Relaxed crystal structures

Ge (P43212), relaxed in HSE06:
{"group": "P4_32_12", "cell": {"a": 5.94, "c": 7.059}, "sites": [["Ge", "4a", 0.0851, 0.0851, 0], ["Ge", "8b", 0.1285, 0.6694, 0.9978]]}

BaGe2 (P4332), relaxed in HSE06:
{"group": "P4_332", "cell": {"a": 6.941}, "sites": [["Ba", "4a", 0.125, 0.125, 0.125], ["Ge", "8c", 0.4265, 0.4265, 0.4265]]}

NaBa3Ge5 (Fdd2), relaxed in HSE06:
{"group": "Fdd2", "cell": {"a": 6.64, "b": 19.961, "c": 15.669}, "sites": [["Ba", "8a", 0, 0, 0], ["Ba", "16b", 0.2308, 0.081, 0.7601], ["Na", "8a", 0, 0, 0.5922], ["Ge", "8a", 0, 0, 0.4151], ["Ge", "16b", 0.4764, 0.1593, 0.4268], ["Ge", "16b", 0.2076, 0.087, 0.3369]]}

BaLa2Ge5 (Fdd2), relaxed in HSE06:
{"group": "Fdd2", "cell": {"a": 6.136, "b": 18.716, "c": 14.815}, "sites": [["Ba", "8a", 0, 0, 0], ["La", "16b", 0.2478, 0.0813, 0.7511], ["Ge", "8a", 0, 0, 0.4177], ["Ge", "16b", 0.5195, 0.1721, 0.4152], ["Ge", "16b", 0.2321, 0.0863, 0.3311]]}

La5Ge8 (Fdd2), relaxed in HSE06:
{"group": "Fdd2", "cell": {"a": 14.454, "b": 30.196, "c": 6.059}, "sites": [["La", "8a", 0, 0, 0.75], ["La", "16b", 0.0005, 0.0991, 0.253], ["La", "16b", -0.0036, 0.1998, 0.7551], ["Ge", "16b", 0.0866, 0.9976, 0.2446], ["Ge", "16b", 0.1737, 0.0475, 0.5172], ["Ge", "16b", 0.0808, 0.1041, 0.7318], ["Ge", "16b", 0.1587, 0.1541, 0.0319]]}

Ac2Ge3 (I-42d), relaxed in r2SCAN:
{"group": "I-42d", "cell": {"a": 6.374, "c": 28.768}, "sites": [["Ac", "8c", 0, 0, 0.25], ["Ac", "8d", 0.7555, 0.25, 0.125], ["Ge", "8c", 0, 0, 0.0429], ["Ge", "16e", 0.2704, 0.2723, 0.0816]]}

BaAcGe3 (I-42d), relaxed in r2SCAN:
{"group": "I-42d", "cell": {"a": 6.426, "c": 29.562}, "sites": [["Ba", "8c", 0, 0, 0.2506], ["Ac", "8d", 0.7503, 0.25, 0.125], ["Ge", "8c", 0, 0, 0.0435], ["Ge", "16e", 0.2577, 0.2657, 0.0836]]}

BaAcGe3 (I-42d), relaxed in HSE06:
{"group": "I-42d", "cell": {"a": 6.408, "c": 29.525}, "sites": [["Ba", "8c", 0, 0, 0.2506], ["Ac", "8d", 0.7505, 0.25, 0.125], ["Ge", "8c", 0, 0, 0.0434], ["Ge", "16e", 0.257, 0.2656, 0.0834]]}

RaAcGe3 (I-42d), relaxed in HSE06:
{"group": "I-42d", "cell": {"a": 6.461, "c": 30.113}, "sites": [["Ra", "8c", 0, 0, 0.2507], ["Ac", "8d", 0.7506, 0.25, 0.125], ["Ge", "8c", 0, 0, 0.0442], ["Ge", "16e", 0.2561, 0.2646, 0.0844]]}

BaLaGe3 (I-42d), relaxed in r2SCAN:
{"group": "I-42d", "cell": {"a": 6.276, "c": 29.522}, "sites": [["Ba", "8c", 0, 0, 0.2507], ["La", "8d", 0.7528, 0.25, 0.125], ["Ge", "8c", 0, 0, 0.0447], ["Ge", "16e", 0.2604, 0.2695, 0.0842]]}

SrLaGe3 (I-42d), relaxed in r2SCAN:
{"group": "I-42d", "cell": {"a": 6.188, "c": 28.499}, "sites": [["Sr", "8c", 0, 0, 0.2505], ["La", "8d", 0.7547, 0.25, 0.125], ["Ge", "8c", 0, 0, 0.0437], ["Ge", "16e", 0.2665, 0.2719, 0.0824]]}

BaAcGe3 (Fmmm), relaxed in HSE06:
{"group": "Fmmm", "cell": {"a": 8.862, "b": 15.862, "c": 8.872}, "sites": [["Ba", "8f", 0.25, 0.25, 0.25], ["Ac", "8i", 0, 0, 0.2523], ["Ge", "8h", 0, 0.1541, 0], ["Ge", "16o", 0.2484, 0.0786, 0]]}

BaAcGe3 (Fddd), relaxed in HSE06:
{"group": "Fddd", "origin": 2, "cell": {"a": 9.189, "b": 15.396, "c": 17.574}, "sites": [["Ba", "16g", 0.125, 0.125, 0.7446], ["Ac", "16g", 0.125, 0.125, 0.2548], ["Ge", "16f", 0.125, 0.2884, 0.125], ["Ge", "32h", 0.3566, 0.2056, 0.1309]]}

Ac5Ge8 (Fdd2), relaxed in HSE06:
{"group": "Fdd2", "cell": {"a": 14.938, "b": 31.137, "c": 6.265}, "sites": [["Ac", "8a", 0, 0, 0.75], ["Ac", "16b", 0.0001, 0.0997, 0.2426], ["Ac", "16b", -0.0034, 0.2005, 0.7523], ["Ge", "16b", 0.0846, 0.9989, 0.247], ["Ge", "16b", 0.1699, 0.0475, 0.5148], ["Ge", "16b", 0.0805, 0.1043, 0.7221], ["Ge", "16b", 0.1624, 0.1521, 0.0144]]}

Ac5Ge8 (Ama2), relaxed in HSE06:
{"group": "Ama2", "cell": {"a": 9.094, "b": 21.359, "c": 7.431}, "sites": [["Ac", "4a", 0, 0, 0], ["Ac", "8c", 0.0025, 0.2014, -0.0004], ["Ac", "8c", 0.0024, 0.4005, -0.0077], ["Ge", "4b", 0.25, 0.9925, 0.688], ["Ge", "4b", 0.25, 0.1075, 0.8106], ["Ge", "4b", 0.25, 0.2952, 0.8188], ["Ge", "4b", 0.25, 0.4002, 0.6501], ["Ge", "4b", 0.25, 0.4996, 0.8431], ["Ge", "4b", 0.25, 0.6003, 0.6577], ["Ge", "4b", 0.25, 0.7002, 0.8487], ["Ge", "4b", 0.25, 0.8042, 0.6711]]}

Ac5Ge8 (C2/c), relaxed in HSE06:
{"group": "C2/c", "cell": {"a": 19.414, "b": 6.267, "c": 11.975, "beta": 91.5}, "sites": [["Ac", "4e", 0, 0.127, 0.25], ["Ac", "8f", 0.1, 0.6212, 0.0466], ["Ac", "8f", 0.202, 0.1285, 0.8505], ["Ge", "8f", 0.0541, 0.1055, 0.9717], ["Ge", "8f", 0.0544, 0.389, 0.8102], ["Ge", "8f", 0.2504, 0.1391, 0.5901], ["Ge", "8f", 0.1486, 0.8677, 0.619]]}
